Relaxed structures: P63mc MgTe(11-20) on P-3m1 CaZn2P2(10-11)

2 cells of MgTe(11-20) on 4 of CaZn2P2(10-11), with [1-100] along [1-210]; the film is strained by +2.5% and +1.5% in the plane and −1.7% along its normal. The learned potential PET-MAD placed the film on the substrate, for up to three pairs of terminations. DFT then relaxed up to 6 Å on each side of the interface, with the rest of the substrate held and the rest of the film rigid, and the same atoms of each slab alone.

The interface (32 Ca, 32 Mg, 64 P, 32 Te and 64 Zn atoms), relaxed in r2SCAN+rVV10:
224
Lattice="-8.0074 0 0 0 -15.2485 0 0 0 53.76" pbc="T T F"
Zn -6.006 -14.329 6.57
Zn -2.003 -14.329 6.57
Zn -4.005 -6.705 6.57
Zn -0.001 -6.705 6.57
P -4.005 -13.14 6.733
P -0.001 -13.14 6.733
P -6.006 -5.516 6.733
P -2.003 -5.516 6.733
Ca -6.01 -11.048 7.007
Ca -2.006 -11.048 7.007
Ca -4.008 -3.424 7.007
Ca -0.004 -3.424 7.007
P -4.008 -8.964 7.153
P -0.004 -8.964 7.153
P -6.01 -1.339 7.153
P -2.006 -1.339 7.153
Zn -6.008 -7.917 8.021
Zn -2.005 -7.917 8.021
Zn -4.007 -0.292 8.021
Zn -0.003 -0.292 8.021
Zn -4.003 -12.77 9.145
Zn 0.001 -12.77 9.145
Zn -6.005 -5.146 9.145
Zn -2.001 -5.146 9.145
P -6.007 -11.589 9.86
P -2.003 -11.589 9.86
P -4.005 -3.965 9.86
P -0.001 -3.965 9.86
Ca -4.006 -9.467 10.087
Ca -0.002 -9.467 10.087
Ca -6.008 -1.843 10.087
Ca -2.004 -1.843 10.087
P -4.006 -14.98 10.338
P -0.003 -14.98 10.338
P -6.008 -7.356 10.338
P -2.004 -7.356 10.338
Zn -6.006 -13.816 11.005
Zn -2.002 -13.816 11.005
Zn -4.004 -6.191 11.005
Zn 0 -6.191 11.005
Zn -6.006 -11.154 12.241
Zn -2.002 -11.154 12.241
Zn -4.004 -3.53 12.241
Zn 0 -3.53 12.241
P -4.004 -10.001 12.95
P 0 -10.001 12.95
P -6.006 -2.377 12.95
P -2.002 -2.377 12.95
Ca -6.006 -7.884 13.167
Ca -2.002 -7.884 13.167
Ca -4.004 -0.26 13.167
Ca 0 -0.26 13.167
P -6.006 -13.392 13.384
P -2.002 -13.392 13.384
P -4.004 -5.768 13.384
P 0 -5.768 13.384
Zn -4.004 -12.239 14.093
Zn 0 -12.239 14.093
Zn -6.006 -4.614 14.093
Zn -2.002 -4.614 14.093
Zn -4.004 -9.577 15.329
Zn 0 -9.577 15.329
Zn -6.006 -1.953 15.329
Zn -2.002 -1.953 15.329
P -6.006 -8.424 16.038
P -2.002 -8.424 16.038
P -4.004 -0.8 16.038
P 0 -0.8 16.038
Ca -6.006 -13.932 16.255
Ca -2.002 -13.932 16.255
Ca -4.004 -6.307 16.255
Ca 0 -6.307 16.255
P -4.004 -11.815 16.472
P 0 -11.815 16.472
P -6.006 -4.191 16.472
P -2.002 -4.191 16.472
Zn -6.006 -10.662 17.181
Zn -2.002 -10.662 17.181
Zn -4.004 -3.038 17.181
Zn 0 -3.038 17.181
Zn -6.006 -8 18.417
Zn -2.002 -8 18.417
Zn -4.004 -0.376 18.417
Zn 0 -0.376 18.417
P -6.006 -14.472 19.126
P -2.002 -14.472 19.126
P -4.004 -6.847 19.126
P 0 -6.847 19.126
Ca -4.004 -12.355 19.343
Ca 0 -12.355 19.343
Ca -6.006 -4.731 19.343
Ca -2.002 -4.731 19.343
P -6.006 -10.238 19.56
P -2.002 -10.238 19.56
P -4.004 -2.614 19.56
P 0 -2.614 19.56
Zn -4.004 -9.085 20.269
Zn 0 -9.085 20.269
Zn -6.006 -1.461 20.269
Zn -2.002 -1.461 20.269
Zn -6.006 -14.048 21.505
Zn -2.002 -14.048 21.505
Zn -4.004 -6.424 21.505
Zn 0 -6.424 21.505
P -4.004 -12.895 22.214
P 0 -12.895 22.214
P -6.006 -5.27 22.214
P -2.002 -5.27 22.214
Ca -6.006 -10.778 22.431
Ca -2.002 -10.778 22.431
Ca -4.004 -3.154 22.431
Ca 0 -3.154 22.431
P -4.004 -8.661 22.648
P 0 -8.661 22.648
P -6.006 -1.037 22.648
P -2.002 -1.037 22.648
Zn -4.004 -15.132 23.357
Zn 0 -15.132 23.357
Zn -6.006 -7.508 23.357
Zn -2.002 -7.508 23.357
Zn -7.998 -12.463 24.583
Zn -3.987 -12.463 24.6
Zn -6.015 -4.835 24.566
Zn -2.014 -4.83 24.601
P -6.002 -11.311 25.252
P -1.97 -11.306 25.347
P -7.988 -3.689 25.298
P -4.048 -3.675 25.27
Ca -7.993 -9.187 25.532
Ca -3.997 -9.206 25.522
Ca -2.005 -1.58 25.486
Ca -6.009 -1.548 25.54
P -8.005 -14.697 25.738
P -3.97 -14.71 25.739
P -6.018 -7.063 25.726
P -2.026 -7.091 25.713
Zn -5.973 -13.561 26.399
Zn -1.986 -13.527 26.433
Zn -4.008 -5.893 26.423
Zn -0.049 -5.929 26.407
Zn -5.98 -10.8 27.569
Zn -7.982 -3.161 27.649
Zn -4.081 -3.179 27.622
Zn -1.944 -10.751 27.74
P -2.041 -2.1 28.295
P -4.023 -9.703 28.449
P -7.869 -9.678 28.536
Ca -5.945 -7.543 28.514
Ca -0.066 -15.215 28.606
Ca -2.033 -7.617 28.609
P -6.033 -2.037 28.597
Ca -3.924 -15.237 28.665
P -5.943 -13.234 28.737
P -4.019 -5.496 28.805
P -0.045 -5.512 28.796
P -1.962 -13.018 28.899
Zn -2.05 -4.302 28.948
Zn -4.053 -11.938 29.081
Zn -7.801 -11.957 29.363
Zn -6.009 -4.367 29.391
Mg -7.464 -9.348 31.289
Mg -6.603 -1.721 31.276
Mg -1.613 -13.191 31.535
Te -1.838 -8.126 31.612
Mg -0.99 -5.549 31.551
Te -1.15 -0.628 31.57
Te -7.24 -11.914 31.998
Te -6.584 -4.355 31.956
Te -5.646 -8.342 33.437
Te -5.239 -0.689 33.52
Te -2.632 -4.476 33.593
Te -3.008 -12.118 33.679
Mg -2.603 -1.676 33.683
Mg -5.546 -13.183 33.787
Mg -3.038 -9.31 33.772
Mg -5.155 -5.629 33.897
Mg -1.477 -13.139 35.844
Mg -6.822 -9.298 35.826
Mg -6.671 -1.69 35.79
Te -1.471 -8.332 35.886
Mg -1.365 -5.497 35.882
Te -6.733 -4.523 35.937
Te -1.313 -0.712 35.941
Te -6.869 -12.134 35.992
Mg -5.419 -13.166 38.124
Te -2.781 -12.184 38.126
Mg -2.76 -9.354 38.126
Te -5.402 -8.372 38.125
Mg -5.419 -5.542 38.124
Te -2.781 -4.559 38.126
Mg -2.76 -1.73 38.126
Te -5.402 -0.748 38.125
Mg -1.415 -13.166 40.363
Te -6.785 -12.184 40.365
Mg -6.763 -9.354 40.365
Te -1.398 -8.372 40.364
Mg -1.415 -5.542 40.363
Te -6.785 -4.559 40.365
Mg -6.763 -1.73 40.365
Te -1.398 -0.748 40.364
Mg -5.419 -13.166 42.602
Te -2.781 -12.184 42.604
Mg -2.76 -9.354 42.604
Te -5.402 -8.372 42.604
Mg -5.419 -5.542 42.602
Te -2.781 -4.559 42.604
Mg -2.76 -1.73 42.604
Te -5.402 -0.748 42.604
Mg -1.431 -13.142 44.908
Te -6.77 -12.188 44.854
Mg -6.746 -9.331 44.911
Te -1.404 -8.375 44.851
Mg -1.431 -5.518 44.908
Te -6.77 -4.563 44.854
Mg -6.746 -1.707 44.911
Te -1.404 -0.751 44.851
Mg -4.965 -13.507 46.508
Mg -3.21 -9.697 46.506
Mg -4.965 -5.882 46.508
Mg -3.21 -2.073 46.506
Te -2.659 -12.262 47.225
Te -5.512 -8.449 47.223
Te -2.659 -4.638 47.225
Te -5.512 -0.825 47.223

The strained slab of P63mc MgTe(11-20) alone (32 Mg and 32 Te atoms), relaxed in r2SCAN+rVV10:
64
Lattice="-8.0074 0 0 0 -15.2485 0 0 0 30.24" pbc="T T F"
Te -6.672 -12.308 7.141
Te -1.501 -8.492 7.147
Te -6.672 -4.682 7.141
Te -1.501 -0.868 7.147
Mg -0.963 -13.552 7.882
Mg -7.211 -9.745 7.875
Mg -0.964 -5.928 7.884
Mg -7.212 -2.119 7.875
Mg -5.428 -13.191 9.445
Mg -2.748 -9.377 9.449
Mg -5.428 -5.566 9.445
Mg -2.75 -1.754 9.449
Te -2.767 -12.23 9.534
Te -5.41 -8.417 9.535
Te -2.767 -4.606 9.536
Te -5.411 -0.795 9.534
Te -6.781 -12.215 11.74
Te -1.397 -8.401 11.745
Te -6.78 -4.59 11.739
Te -1.398 -0.777 11.744
Mg -1.414 -13.194 11.799
Mg -6.767 -9.383 11.797
Mg -1.414 -5.57 11.799
Mg -6.766 -1.758 11.796
Mg -5.419 -13.164 13.998
Te -2.782 -12.182 14
Mg -2.76 -9.352 14
Te -5.402 -8.37 13.999
Mg -5.419 -5.54 13.998
Te -2.782 -4.557 14
Mg -2.76 -1.728 14
Te -5.402 -0.746 13.999
Mg -1.416 -13.164 16.237
Te -6.785 -12.182 16.239
Mg -6.764 -9.352 16.239
Te -1.398 -8.37 16.239
Mg -1.416 -5.54 16.237
Te -6.785 -4.557 16.239
Mg -6.764 -1.728 16.239
Te -1.398 -0.746 16.239
Mg -5.419 -13.164 18.476
Te -2.782 -12.182 18.478
Mg -2.76 -9.352 18.478
Te -5.402 -8.37 18.478
Mg -5.419 -5.54 18.476
Te -2.782 -4.557 18.478
Mg -2.76 -1.728 18.478
Te -5.402 -0.746 18.478
Te -6.771 -12.186 20.728
Te -1.404 -8.373 20.725
Te -6.771 -4.561 20.728
Te -1.404 -0.749 20.725
Mg -1.431 -13.14 20.782
Mg -6.747 -9.329 20.785
Mg -1.431 -5.516 20.782
Mg -6.747 -1.705 20.785
Mg -4.965 -13.505 22.382
Mg -3.21 -9.695 22.38
Mg -4.965 -5.88 22.382
Mg -3.21 -2.071 22.38
Te -2.659 -12.26 23.099
Te -5.512 -8.447 23.097
Te -2.659 -4.636 23.099
Te -5.512 -0.823 23.097
